Relaxed structures: P42/mnm IrO2(100) on P42/mnm ZnSb2O6(100)

3 cells of IrO2(100) on 1 of ZnSb2O6(100), with [010] along [010]; the film is strained by +4.4% and −1.9% in the plane and −2.2% along its normal. The learned potential PET-MAD placed the film on the substrate, for up to three pairs of terminations. DFT then relaxed up to 6 Å on each side of the interface, with the rest of the substrate held and the rest of the film rigid, and the same atoms of each slab alone.

The strained slab of P42/mnm IrO2(100) alone (18 Ir and 36 O atoms), relaxed in r2SCAN+rVV10:
54
Lattice="4.6675 0 0 0 9.299 0 0 0 26.88" pbc="T T F"
O 3.001 0.002 7.033
O 3.001 3.101 7.033
O 3.001 6.201 7.034
Ir 2.349 1.551 8.003
Ir 2.35 4.651 8.003
Ir 2.349 7.751 8.003
O 1.445 0.001 8.856
O 1.446 3.101 8.856
O 1.446 6.201 8.855
O 3.898 1.551 9.173
O 3.899 4.651 9.173
O 3.899 7.751 9.173
Ir 0.005 0.002 10.161
Ir 0.005 3.101 10.161
Ir 0.005 6.201 10.161
O 0.849 1.551 11.07
O 0.848 4.651 11.069
O 0.849 7.751 11.069
O 3.183 0.001 11.451
O 3.183 3.101 11.451
O 3.183 6.201 11.451
Ir 2.321 1.551 12.349
Ir 2.321 4.651 12.349
Ir 2.321 7.75 12.349
O 1.421 0.001 13.194
O 1.421 3.101 13.194
O 1.421 6.2 13.194
O 3.756 1.552 13.695
O 3.756 4.651 13.695
O 3.756 7.751 13.695
Ir 4.663 0.006 14.539
Ir 4.663 3.105 14.539
Ir 4.663 6.205 14.539
O 0.875 1.554 15.431
O 0.875 4.654 15.431
O 0.875 7.754 15.431
O 3.198 0.005 15.841
O 3.198 3.104 15.841
O 3.198 6.204 15.841
Ir 2.332 1.555 16.736
Ir 2.332 4.655 16.736
Ir 2.332 7.755 16.736
O 1.527 0.005 17.699
O 1.527 3.105 17.699
O 1.527 6.205 17.699
O 3.78 1.554 18.034
O 3.78 4.654 18.034
O 3.78 7.753 18.034
Ir 0.025 0.005 18.9
Ir 0.025 3.105 18.9
Ir 0.025 6.204 18.9
O 0.532 1.555 19.94
O 0.532 4.655 19.94
O 0.532 7.754 19.94
